Relaxed structures: Fd-3m Mg2GeO4(110) on Fd-3m MgAl2O4(110)

1 cell of Mg2GeO4(110) on 1 of MgAl2O4(110), with [1-10] along [1-10]; the film is strained by −1.9% and −1.9% in the plane and +1.5% along its normal. The learned potential PET-MAD placed the film on the substrate, for up to three pairs of terminations. DFT then relaxed up to 6 Å on each side of the interface, with the rest of the substrate held and the rest of the film rigid, and the same atoms of each slab alone.

The interface (28 Al, 14 Ge, 42 Mg and 112 O atoms), relaxed in r2SCAN+rVV10:
196
Lattice="5.7005 0 0 0 8.0617 0 0 0 53.76" pbc="T T F"
O 3.697 4.549 6.574
O 2.929 1.198 6.779
Al 3.006 3.001 6.907
O 1.476 2.97 7.837
Mg 5.477 4.125 7.825
Mg 2.95 5.984 7.772
O 1.402 7.169 7.982
Al 1.571 0.89 8.053
O 4.378 7.204 8.09
Al 4.166 0.88 8.195
O 4.21 2.736 8.238
O 0.067 0.906 9.113
Al 0.059 6.991 9.266
O 2.78 1.151 9.396
Al 2.868 3.035 9.541
O 2.862 4.902 9.521
O 0.004 5.119 9.494
Mg 0.008 1.99 10.777
O 1.563 3.14 10.835
Al 1.419 5.048 10.801
Al 4.286 5.063 10.815
O 1.259 6.923 10.806
O 4.456 6.942 10.826
O 4.139 3.13 10.887
Mg 2.849 7.974 10.881
O 2.85 4.93 12.089
O 0 5.147 12.089
Al 2.85 3.023 12.242
Al 0 7.054 12.242
O 0 0.899 12.395
O 2.85 1.116 12.395
Al 1.425 1.008 13.667
Al 4.275 1.008 13.667
O 1.578 2.915 13.667
O 4.122 2.915 13.667
Mg 0 4.031 13.667
Mg 2.85 6.046 13.667
O 1.272 7.162 13.667
O 4.429 7.162 13.667
O 0 0.899 14.939
O 2.85 1.116 14.939
Al 2.85 3.023 15.092
Al 0 7.054 15.092
O 2.85 4.93 15.246
O 0 5.147 15.246
Mg 2.85 0 16.517
Mg 0 2.015 16.517
O 1.578 3.131 16.517
O 4.122 3.131 16.517
Al 1.425 5.039 16.517
Al 4.275 5.039 16.517
O 1.272 6.946 16.517
O 4.429 6.946 16.517
O 2.85 4.93 17.789
O 0 5.147 17.789
Al 2.85 3.023 17.943
Al 0 7.054 17.943
O 0 0.899 18.096
O 2.85 1.116 18.096
Al 1.425 1.008 19.368
Al 4.275 1.008 19.368
O 1.578 2.915 19.368
O 4.122 2.915 19.368
Mg 0 4.031 19.368
Mg 2.85 6.046 19.368
O 1.272 7.162 19.368
O 4.429 7.162 19.368
O 0 0.899 20.64
O 2.85 1.116 20.64
Al 2.85 3.023 20.793
Al 0 7.054 20.793
O 2.85 4.93 20.946
O 0 5.147 20.946
Mg 2.85 0.013 22.246
Mg 0 2.013 22.211
O 1.577 3.13 22.225
O 4.123 3.13 22.225
Al 1.425 5.047 22.213
Al 4.276 5.047 22.213
O 1.269 6.957 22.205
O 4.431 6.957 22.205
O 2.85 4.918 23.484
O 0 5.159 23.482
Al 2.85 3.017 23.648
Al 0 7.08 23.649
O 5.7 0.963 23.838
O 2.85 1.135 23.841
Mg 5.7 3.966 24.982
Mg 2.85 6.078 25.012
O 1.314 7.203 24.986
O 4.385 7.203 24.986
Al 1.414 0.998 25.095
Al 4.285 0.998 25.095
O 1.598 2.916 25.098
O 4.101 2.916 25.098
O 5.7 0.916 26.475
O 2.849 1.168 26.496
Al 2.849 3.135 26.495
Mg 5.7 6.854 26.488
O 5.699 4.919 26.631
O 2.849 4.975 26.64
Mg 1.422 0.945 27.987
Mg 4.276 0.945 27.987
O 1.498 2.978 27.958
O 4.2 2.978 27.958
Ge 5.699 3.958 28.046
O 1.416 6.997 28.018
O 4.283 6.997 28.018
Ge 2.849 5.979 28.086
O 2.849 0.925 29.494
O 5.699 0.991 29.478
Mg 2.849 2.941 29.498
O 5.699 4.938 29.521
O 2.849 4.973 29.538
Mg 5.7 6.999 29.475
Ge 5.699 1.936 30.977
O 1.445 2.946 30.97
O 4.253 2.946 30.97
Mg 1.423 4.972 30.981
Mg 4.276 4.972 30.982
O 1.4 7 30.968
O 4.299 7 30.968
Ge 2.85 8.01 30.971
O 0 4.943 32.437
O 2.849 5.001 32.436
O 2.85 0.912 32.465
O 5.699 0.969 32.465
Mg 2.849 2.956 32.451
Mg 0 6.987 32.452
Mg 1.425 0.941 33.926
Mg 4.274 0.942 33.926
O 1.454 2.976 33.926
O 4.244 2.978 33.925
Ge 0 3.977 33.926
Ge 2.849 5.967 33.926
O 1.394 6.967 33.927
O 4.304 6.967 33.926
O 2.85 0.912 35.387
O 5.699 0.97 35.386
Mg 2.85 2.956 35.401
O 0 4.943 35.415
O 2.848 5 35.414
Mg 5.699 6.987 35.4
Ge 5.699 1.936 36.875
O 1.454 2.936 36.876
O 4.244 2.936 36.877
Mg 1.424 4.972 36.876
Mg 4.275 4.971 36.875
O 1.394 7.009 36.875
O 4.304 7.007 36.876
Ge 2.85 8.008 36.876
O 0 4.943 38.337
O 2.849 5.001 38.336
O 2.85 0.912 38.365
O 5.699 0.969 38.364
Mg 2.849 2.956 38.35
Mg 0 6.987 38.351
Mg 1.425 0.941 39.825
Mg 4.274 0.942 39.826
O 1.454 2.976 39.825
O 4.244 2.978 39.824
Ge 0 3.977 39.826
Ge 2.849 5.967 39.825
O 1.394 6.967 39.827
O 4.304 6.967 39.826
O 2.85 0.912 41.287
O 5.699 0.97 41.286
Mg 2.85 2.956 41.301
O 0 4.943 41.315
O 2.848 5 41.314
Mg 5.699 6.987 41.3
Ge 5.698 1.944 42.778
O 1.459 2.927 42.768
O 4.239 2.928 42.768
Mg 1.389 4.935 42.758
Mg 4.309 4.936 42.757
O 1.426 6.991 42.804
O 4.269 6.99 42.805
Ge 2.848 8.046 42.787
O 2.848 4.941 44.145
O 5.697 0.93 44.216
O 2.849 0.871 44.342
Mg 2.849 2.931 44.343
O 5.7 5.006 44.253
Mg 5.698 7.006 44.254
Ge 2.851 6.121 45.358
O 1.436 2.989 45.695
O 4.261 2.992 45.698
Mg 1.309 1.063 45.782
Mg 4.39 1.065 45.789
Ge 0 3.974 45.806
O 1.456 6.984 45.79
O 4.244 6.984 45.794
O 0.002 0.631 47.122
O 0.003 4.951 47.214
Mg 0.003 6.814 47.194

The strained slab of Fd-3m Mg2GeO4(110) alone (14 Ge, 28 Mg and 56 O atoms), relaxed in r2SCAN+rVV10:
98
Lattice="5.7005 0 0 0 8.0617 0 0 0 34.56" pbc="T T F"
O 5.7 4.955 6.938
Mg 0 6.823 6.916
O 0 0.643 7.027
Ge 0 3.982 8.347
Mg 1.306 1.072 8.361
Mg 4.395 1.073 8.361
O 1.451 6.991 8.361
O 4.249 6.991 8.36
O 1.433 2.992 8.458
O 4.266 2.992 8.458
Ge 2.85 6.16 8.827
O 2.85 0.876 9.812
Mg 2.85 2.941 9.806
O 5.7 0.936 9.936
O 5.7 5.007 9.904
Mg 0 7.008 9.885
O 2.85 4.95 10.012
O 1.425 6.996 11.347
O 4.275 6.996 11.346
Ge 5.699 1.948 11.378
O 1.459 2.932 11.384
O 4.239 2.932 11.384
Mg 1.39 4.94 11.396
Mg 4.31 4.94 11.397
Ge 2.85 8.049 11.368
O 0 4.947 12.842
O 2.849 5.004 12.841
O 2.851 0.916 12.87
O 5.699 0.973 12.869
Mg 2.849 2.96 12.855
Mg 0 6.99 12.856
Mg 1.425 0.944 14.33
Mg 4.275 0.945 14.331
O 1.454 2.979 14.331
O 4.245 2.981 14.329
Ge 0 3.98 14.331
Ge 2.849 5.97 14.33
O 1.394 6.97 14.331
O 4.304 6.971 14.331
O 2.85 0.916 15.792
O 5.699 0.973 15.791
Mg 2.85 2.96 15.806
O 0 4.947 15.82
O 2.849 5.003 15.819
Mg 5.699 6.991 15.805
Ge 5.699 1.939 17.28
O 1.454 2.94 17.28
O 4.245 2.939 17.281
Mg 1.424 4.976 17.28
Mg 4.275 4.975 17.28
O 1.395 7.012 17.279
O 4.304 7.01 17.28
Ge 2.85 8.011 17.28
O 0 4.947 18.741
O 2.849 5.004 18.741
O 2.851 0.916 18.769
O 5.699 0.973 18.769
Mg 2.849 2.96 18.755
Mg 0 6.99 18.756
Mg 1.425 0.944 20.23
Mg 4.275 0.945 20.23
O 1.454 2.979 20.23
O 4.245 2.981 20.229
Ge 0 3.98 20.23
Ge 2.849 5.97 20.23
O 1.394 6.97 20.231
O 4.304 6.971 20.23
O 2.85 0.916 21.691
O 5.699 0.973 21.69
Mg 2.85 2.96 21.706
O 0 4.947 21.719
O 2.849 5.003 21.719
Mg 5.699 6.991 21.704
Ge 5.699 1.948 23.182
O 1.46 2.93 23.173
O 4.239 2.931 23.173
Mg 1.389 4.939 23.162
Mg 4.31 4.939 23.162
O 1.427 6.995 23.208
O 4.27 6.994 23.209
Ge 2.848 8.05 23.192
O 2.849 4.944 24.549
O 5.697 0.934 24.62
O 2.85 0.874 24.747
Mg 2.85 2.935 24.747
O 0 5.01 24.658
Mg 5.698 7.009 24.658
Ge 2.851 6.125 25.763
O 1.436 2.992 26.1
O 4.261 2.995 26.102
Mg 1.31 1.066 26.186
Mg 4.391 1.069 26.193
Ge 0 3.978 26.21
O 1.457 6.987 26.195
O 4.245 6.987 26.198
O 0.003 0.634 27.526
O 0.003 4.955 27.618
Mg 0.003 6.817 27.599

The interface (28 Al, 14 Ge, 42 Mg and 112 O atoms), relaxed in r2SCAN+rVV10:
196
Lattice="5.7005 0 0 0 8.0617 0 0 0 56" pbc="T T F"
O 3.697 4.549 7.559
O 2.929 1.198 7.764
Al 3.006 3.001 7.892
O 1.476 2.97 8.822
Mg 5.477 4.125 8.811
Mg 2.95 5.984 8.758
Al 1.571 0.89 9.038
O 1.402 7.169 8.967
O 4.378 7.204 9.075
Al 4.166 0.88 9.18
O 4.21 2.736 9.223
O 0.067 0.906 10.099
Al 0.059 6.991 10.251
O 2.78 1.151 10.381
Al 2.868 3.035 10.526
O 2.862 4.902 10.506
O 0.004 5.119 10.479
Mg 0.008 1.99 11.763
O 1.563 3.14 11.82
Al 1.419 5.048 11.787
Al 4.286 5.063 11.8
O 1.259 6.923 11.791
O 4.456 6.942 11.812
O 4.139 3.13 11.872
Mg 2.849 7.974 11.866
O 2.85 4.93 13.074
O 0 5.147 13.074
Al 2.85 3.023 13.227
Al 0 7.054 13.227
O 0 0.899 13.381
O 2.85 1.116 13.381
Al 1.425 1.008 14.653
Al 4.275 1.008 14.653
O 1.578 2.915 14.653
O 4.122 2.915 14.653
Mg 0 4.031 14.653
Mg 2.85 6.046 14.653
O 1.272 7.162 14.653
O 4.429 7.162 14.653
O 0 0.899 15.924
O 2.85 1.116 15.924
Al 2.85 3.023 16.078
Al 0 7.054 16.078
O 2.85 4.93 16.231
O 0 5.147 16.231
Mg 2.85 0 17.503
Mg 0 2.015 17.503
O 1.578 3.131 17.503
O 4.122 3.131 17.503
Al 1.425 5.039 17.503
Al 4.275 5.039 17.503
O 1.272 6.946 17.503
O 4.429 6.946 17.503
O 2.85 4.93 18.775
O 0 5.147 18.775
Al 2.85 3.023 18.928
Al 0 7.054 18.928
O 0 0.899 19.081
O 2.85 1.116 19.081
Al 1.425 1.008 20.353
Al 4.275 1.008 20.353
O 1.578 2.915 20.353
O 4.122 2.915 20.353
Mg 0 4.031 20.353
Mg 2.85 6.046 20.353
O 1.272 7.162 20.353
O 4.429 7.162 20.353
O 0 0.899 21.625
O 2.85 1.116 21.625
Al 2.85 3.023 21.778
Al 0 7.054 21.778
O 2.85 4.93 21.931
O 0 5.147 21.931
Mg 0.001 2.032 23.187
O 1.582 3.135 23.207
O 4.121 3.135 23.207
Al 1.425 5.044 23.209
Al 4.277 5.044 23.209
O 1.267 6.947 23.192
O 4.435 6.947 23.192
Mg 2.851 8.049 23.213
O 2.852 4.927 24.491
O 0.001 5.138 24.488
Al 2.852 3.038 24.624
Al 0.002 7.047 24.634
O 0.002 0.942 24.788
O 2.853 1.138 24.785
Al 1.425 0.997 25.99
Al 4.28 0.997 25.99
O 1.327 7.234 25.965
O 4.377 7.234 25.965
O 1.589 2.861 26.07
O 4.116 2.861 26.069
Mg 0.003 4.04 26.113
Mg 2.853 6.026 26.114
O 0.002 1.06 27.403
O 2.852 1.032 27.451
Al 2.853 3.029 27.454
Mg 0.002 7.026 27.464
O 2.852 4.803 27.623
O 0.002 5.117 27.66
Ge 0.002 1.987 28.937
O 1.497 2.932 28.893
O 4.207 2.932 28.893
Ge 2.852 0.038 28.995
Mg 1.425 5.039 28.954
Mg 4.279 5.038 28.954
O 1.42 7.112 28.959
O 4.284 7.112 28.959
O 0 1.029 30.422
Mg 0 7.037 30.429
O 2.851 1.022 30.461
Mg 2.851 3.041 30.45
O 0.001 4.996 30.464
O 2.851 5.054 30.465
Mg 1.423 1.008 31.921
Mg 4.277 1.008 31.922
O 1.446 3.023 31.921
O 4.254 3.022 31.922
Ge 0 4.036 31.938
Ge 2.85 6.038 31.93
O 1.402 7.051 31.919
O 4.299 7.052 31.919
O 0 1.036 33.389
O 2.849 0.979 33.388
Mg 2.849 3.023 33.402
O 5.699 5.01 33.416
O 2.851 5.067 33.417
Mg 0 7.054 33.403
Ge 2.849 0.013 34.877
Ge 0 2.003 34.878
O 1.454 3.004 34.877
O 4.245 3.002 34.876
Mg 1.425 5.039 34.877
Mg 4.275 5.038 34.877
O 1.395 7.075 34.878
O 4.304 7.074 34.877
O 5.7 5.01 36.338
O 2.85 5.067 36.338
O 0 1.036 36.366
O 2.849 0.98 36.366
Mg 2.85 3.023 36.353
Mg 5.699 7.054 36.352
Mg 1.425 1.007 37.827
Mg 4.275 1.008 37.827
O 1.454 3.043 37.827
O 4.245 3.044 37.828
Ge 5.7 4.044 37.827
Ge 2.85 6.034 37.827
O 1.395 7.033 37.826
O 4.305 7.035 37.827
O 0 1.036 39.288
O 2.849 0.979 39.287
Mg 2.849 3.023 39.302
O 5.699 5.01 39.316
O 2.851 5.067 39.316
Mg 0 7.054 39.303
Ge 2.849 0.013 40.777
Ge 0 2.003 40.777
O 1.454 3.004 40.777
O 4.245 3.002 40.776
Mg 1.425 5.039 40.777
Mg 4.275 5.038 40.777
O 1.395 7.075 40.778
O 4.304 7.074 40.777
O 5.7 5.01 42.237
O 2.85 5.067 42.238
O 0 1.036 42.266
O 2.849 0.98 42.265
Mg 2.85 3.023 42.252
Mg 5.699 7.054 42.251
O 1.452 3.004 43.74
O 4.232 3.003 43.743
Ge 5.688 3.986 43.67
Ge 2.843 6.085 43.673
O 1.405 7.087 43.716
Mg 1.435 1.008 43.75
Mg 4.278 0.998 43.779
O 4.307 7.056 43.761
O 2.795 5.006 45.059
O 5.698 5.083 45.055
O 0.029 1.066 45.193
Mg 0.089 7.125 45.292
O 2.945 0.924 45.416
Mg 2.764 2.915 45.361
Mg 4.228 5.107 46.292
Mg 1.395 4.984 46.385
Ge 5.511 2.169 46.623
O 1.269 3.12 46.737
O 4.185 3.295 46.652
O 1.522 6.835 46.743
O 4.417 6.866 46.917
Ge 3.116 0.058 47.024
O 4.915 1.067 47.821
Mg 0.545 7.81 48.12
O 2.269 0.534 48.436

The strained slab of Fd-3m Mg2GeO4(110) alone (14 Ge, 28 Mg and 56 O atoms), relaxed in r2SCAN+rVV10:
98
Lattice="5.7005 0 0 0 8.0617 0 0 0 34.56" pbc="T T F"
O 3.388 0.537 6.672
Mg 5.114 7.796 6.989
O 0.741 1.063 7.274
Ge 2.532 0.059 8.079
O 1.232 6.859 8.178
O 4.375 3.105 8.359
O 4.128 6.826 8.364
Ge 0.138 2.158 8.475
O 1.464 3.287 8.451
Mg 4.263 4.971 8.71
Mg 1.429 5.101 8.807
O 2.709 0.916 9.691
Mg 2.884 2.906 9.745
Mg 5.563 7.114 9.814
O 5.624 1.054 9.905
O 2.862 4.999 10.042
O 5.658 5.071 10.045
Mg 1.373 0.989 11.329
O 1.346 7.046 11.34
Mg 4.215 0.998 11.351
O 1.42 2.994 11.361
O 4.201 2.994 11.363
Ge 5.665 3.977 11.436
Ge 2.811 6.076 11.432
O 4.249 7.079 11.387
O 2.802 0.97 12.841
O 5.654 1.027 12.842
Mg 2.802 3.014 12.855
O 5.652 5.001 12.869
O 2.804 5.059 12.87
Mg 5.653 7.045 12.856
Ge 2.802 0.004 14.33
Ge 5.654 1.994 14.331
O 1.407 2.995 14.33
O 4.198 2.993 14.329
Mg 1.378 5.03 14.33
Mg 4.228 5.029 14.331
O 1.347 7.066 14.331
O 4.257 7.065 14.331
O 2.802 0.971 15.819
O 5.654 1.028 15.82
Mg 2.803 3.015 15.806
O 5.653 5.001 15.791
O 2.803 5.058 15.792
Mg 5.652 7.045 15.805
Mg 1.377 0.998 17.28
Mg 4.228 0.999 17.28
O 1.407 3.034 17.28
O 4.198 3.035 17.281
Ge 5.653 4.035 17.28
Ge 2.803 6.025 17.28
O 1.347 7.024 17.279
O 4.258 7.026 17.28
O 2.802 0.97 18.741
O 5.654 1.027 18.741
Mg 2.802 3.014 18.755
O 5.652 5.001 18.769
O 2.804 5.059 18.769
Mg 5.653 7.045 18.756
Ge 2.802 0.004 20.23
Ge 5.654 1.994 20.23
O 1.407 2.995 20.23
O 4.198 2.993 20.229
Mg 1.378 5.03 20.23
Mg 4.228 5.029 20.23
O 1.347 7.066 20.231
O 4.257 7.065 20.23
O 2.802 0.971 21.719
O 5.654 1.028 21.719
Mg 2.803 3.015 21.706
O 5.653 5.001 21.69
O 2.803 5.058 21.691
Mg 5.652 7.045 21.704
Ge 5.641 3.977 23.123
Ge 2.796 6.076 23.127
Mg 1.388 0.999 23.203
Mg 4.231 0.989 23.232
O 1.405 2.995 23.193
O 4.185 2.995 23.196
O 4.259 7.047 23.214
O 1.358 7.078 23.169
O 2.748 4.997 24.512
O 5.651 5.074 24.508
O 5.683 1.057 24.646
Mg 0.042 7.117 24.745
Mg 2.717 2.906 24.814
O 2.897 0.915 24.869
Mg 4.181 5.098 25.745
Mg 1.347 4.975 25.838
Ge 5.464 2.16 26.077
O 4.138 3.286 26.105
O 1.222 3.111 26.19
O 1.475 6.826 26.196
O 4.37 6.857 26.37
Ge 3.069 0.05 26.477
O 4.868 1.058 27.274
Mg 0.498 7.801 27.573
O 2.222 0.525 27.889
